Relaxed structures: Pa-3 CuS2(100) on R-3m LiPb(10-11)

2 cells of CuS2(100) on 5 of LiPb(10-11), with [01-1] along [2-31-1]; the film is strained by −3.2% and −3.5% in the plane and +5.0% along its normal. The learned potential PET-MAD placed the film on the substrate, for up to three pairs of terminations. DFT then relaxed up to 6 Å on each side of the interface, with the rest of the substrate held and the rest of the film rigid, and the same atoms of each slab alone.

The interface (16 Cu, 20 Li, 20 Pb and 32 S atoms), relaxed in r2SCAN+rVV10:
88
Lattice="-7.0328 3.5211 0 -3.5402 -7.0423 0 0 0 38.4" pbc="T T F"
Pb -5.282 -5.262 7.073
Pb -8.793 -1.741 7.073
Pb -5.272 -1.74 7.073
Pb -1.751 -1.74 7.073
Pb -5.263 1.781 7.073
Li -10.553 -3.499 8.817
Li -7.032 -3.499 8.817
Li -3.511 -3.499 8.817
Li -7.023 0.022 8.817
Li -3.502 0.022 8.817
Pb -5.277 -5.261 10.424
Pb -8.789 -1.74 10.424
Pb -5.267 -1.74 10.424
Pb -1.746 -1.74 10.424
Pb -5.258 1.782 10.424
Li -10.554 -3.502 12.17
Li -7.033 -3.502 12.17
Li -3.512 -3.502 12.17
Li -7.023 0.019 12.17
Li -3.502 0.019 12.17
Pb -5.282 -5.268 13.931
Pb -8.793 -1.746 13.931
Pb -5.272 -1.746 13.931
Pb -1.751 -1.746 13.931
Pb -5.263 1.775 13.931
Li -7.047 0.016 15.531
Li -10.529 -3.497 15.581
Li -7.079 -3.5 15.59
Li -3.489 -3.476 15.604
Li -3.497 -0.003 15.604
Pb -5.248 -5.23 17.164
Pb -1.692 -1.779 17.203
Pb -5.344 -1.696 17.203
Pb -5.29 1.775 17.209
Pb -8.768 -1.742 17.299
Li -3.521 -3.339 19.071
Li -3.392 0.077 19.067
Li -0.317 -0.03 19.243
Li -6.946 -3.671 19.338
Li -6.83 0.221 19.482
S -9.091 -3.215 20.749
S -4.046 -1.455 20.848
S -4.98 -3.309 20.964
S -3.504 1.561 21.039
S -8.638 -0.185 21.082
S -6.538 2.014 21.172
S -1.669 0.627 21.253
Cu -3.435 -4.988 21.692
Cu -1.902 -1.564 21.826
Cu -7.073 -3.201 22.019
Cu -5.222 0.273 21.952
S -7.134 -0.927 22.308
S -2.862 -5.218 23.986
S -2.19 -2.039 24.075
S -7.465 -3.824 24.157
S -4.542 0.087 24.157
Cu -7.955 -0.418 24.643
Cu -9.688 -3.865 24.878
Cu -4.396 -2.125 24.899
Cu -2.732 1.364 24.889
S -4.355 -4.4 25.1
S -1.411 -0.495 25.161
S -6.082 0.885 25.246
S -6.716 -2.287 25.289
S -6.954 -5.291 27.158
S -9.367 -3.167 27.156
S -4.081 -1.407 27.156
S -8.7 -0.01 27.158
Cu -3.553 -4.789 27.789
Cu -7.108 -3.039 27.785
Cu -1.821 -1.278 27.785
Cu -5.299 0.493 27.789
S -5.473 -6.046 28.312
S -4.818 -2.897 28.312
S -7.22 -0.765 28.312
S -6.564 2.385 28.312
S -2.839 -5.129 30.268
S -7.48 -3.74 30.271
S -2.194 -1.98 30.271
S -4.586 0.153 30.268
Cu -6.147 -5.622 30.58
Cu -4.537 -2.155 30.581
Cu -7.893 -0.341 30.58
Cu -6.284 3.126 30.581
S -4.341 -4.341 31.386
S -6.746 -2.21 31.389
S -1.46 -0.449 31.389
S -6.088 0.941 31.386

The strained slab of Pa-3 CuS2(100) alone (16 Cu and 32 S atoms), relaxed in r2SCAN+rVV10:
48
Lattice="-7.0328 3.5211 0 -3.5402 -7.0423 0 0 0 24" pbc="T T F"
S -7 -5.202 6.883
S -9.373 -3.061 6.883
S -4.086 -1.3 6.883
S -8.746 0.079 6.884
Cu -3.515 -4.734 7.654
Cu -7.159 -3.015 7.655
Cu -1.872 -1.255 7.654
Cu -5.261 0.547 7.655
S -5.489 -5.985 7.986
S -4.83 -2.834 7.984
S -7.235 -0.703 7.987
S -6.576 2.448 7.985
S -2.829 -5.143 9.944
S -7.462 -3.753 9.944
S -2.175 -1.993 9.944
S -4.575 0.139 9.945
Cu -6.209 -5.648 10.494
Cu -9.738 -3.891 10.495
Cu -4.451 -2.13 10.497
Cu -7.955 -0.366 10.493
S -4.312 -4.397 11.094
S -6.718 -2.267 11.093
S -1.431 -0.506 11.093
S -6.059 0.884 11.094
S -6.952 -5.272 12.904
S -9.366 -3.148 12.903
S -4.079 -1.387 12.903
S -8.698 0.01 12.904
Cu -3.551 -4.769 13.536
Cu -7.106 -3.019 13.531
Cu -1.819 -1.258 13.531
Cu -5.297 0.512 13.536
S -5.472 -6.027 14.059
S -4.816 -2.877 14.059
S -7.218 -0.745 14.059
S -6.562 2.405 14.059
S -2.837 -5.109 16.015
S -7.478 -3.72 16.018
S -2.192 -1.96 16.018
S -4.584 0.172 16.015
Cu -6.145 -5.603 16.327
Cu -9.822 -3.896 16.328
Cu -4.536 -2.135 16.328
Cu -7.891 -0.321 16.327
S -4.34 -4.321 17.132
S -6.744 -2.19 17.136
S -1.458 -0.43 17.136
S -6.086 0.96 17.132

The interface (16 Cu, 20 Li, 20 Pb and 32 S atoms), relaxed in r2SCAN+rVV10:
88
Lattice="-7.0328 3.5211 0 -3.5402 -7.0423 0 0 0 38.4" pbc="T T F"
Li -10.545 -3.491 6.821
Li -7.024 -3.491 6.821
Li -3.503 -3.491 6.821
Li -7.015 0.03 6.821
Li -3.494 0.03 6.821
Pb -5.269 -5.251 8.301
Pb -8.781 -1.73 8.301
Pb -5.26 -1.73 8.301
Pb -1.738 -1.73 8.301
Pb -5.25 1.791 8.301
Li -10.543 -3.492 10.044
Li -7.021 -3.492 10.044
Li -3.5 -3.492 10.044
Li -7.012 0.029 10.044
Li -3.491 0.029 10.044
Pb -5.272 -5.258 11.771
Pb -8.784 -1.737 11.771
Pb -5.263 -1.737 11.771
Pb -1.742 -1.737 11.771
Pb -5.253 1.784 11.771
Li -10.554 -3.502 13.531
Li -7.033 -3.502 13.531
Li -3.512 -3.502 13.531
Li -7.023 0.019 13.531
Li -3.502 0.019 13.531
Pb -5.268 -5.261 15.193
Pb -1.727 -1.727 15.229
Pb -8.786 -1.753 15.312
Pb -5.311 -1.719 15.284
Pb -5.281 1.767 15.343
Li -3.544 -3.471 16.793
Li -3.499 0.032 16.835
Li -7.04 -3.476 16.909
Li -7.042 0.026 16.958
Li -7.024 3.49 16.958
Pb -5.284 -5.219 18.558
Pb -5.205 -1.728 18.694
Pb -1.864 -1.736 18.655
Pb -8.884 -1.742 18.773
Pb -5.225 1.736 18.885
S -5.182 -4.473 21.336
S -7.475 -2.292 21.322
S -2.2 -0.576 21.303
S -6.836 0.811 21.291
Cu -5.258 -2.261 22.089
Cu -8.662 -0.457 22.09
Cu -3.412 1.265 22.123
Cu -7.037 2.993 22.091
S -3.555 -5.286 22.25
S -8.267 -3.892 22.313
S -2.966 -2.136 22.379
S -5.341 0.029 22.455
S -5.604 -2.993 24.364
S -8.008 -0.857 24.374
S -2.694 0.912 24.384
S -7.359 2.295 24.373
Cu -6.094 0.406 24.928
Cu -4.37 -4.874 25.027
Cu -7.871 -3.111 24.981
Cu -2.589 -1.359 24.973
S -2.466 -3.62 25.517
S -10.142 -3.244 25.505
S -4.861 -1.486 25.506
S -4.202 1.67 25.511
S -5.092 -4.504 27.379
S -7.506 -2.38 27.377
S -2.22 -0.619 27.377
S -6.839 0.778 27.379
Cu -5.246 -2.251 28.006
Cu -8.724 -0.48 28.01
Cu -3.438 1.28 28.01
Cu -6.993 3.031 28.006
S -3.612 -5.259 28.534
S -8.243 -3.87 28.534
S -2.956 -2.109 28.534
S -5.358 0.023 28.534
S -5.619 -2.953 30.493
S -8.011 -0.82 30.489
S -2.724 0.94 30.489
S -7.365 2.329 30.493
Cu -4.285 -4.835 30.801
Cu -7.962 -3.128 30.802
Cu -2.676 -1.368 30.802
Cu -6.032 0.447 30.801
S -2.48 -3.554 31.607
S -10.171 -3.183 31.61
S -4.885 -1.422 31.61
S -4.226 1.728 31.607
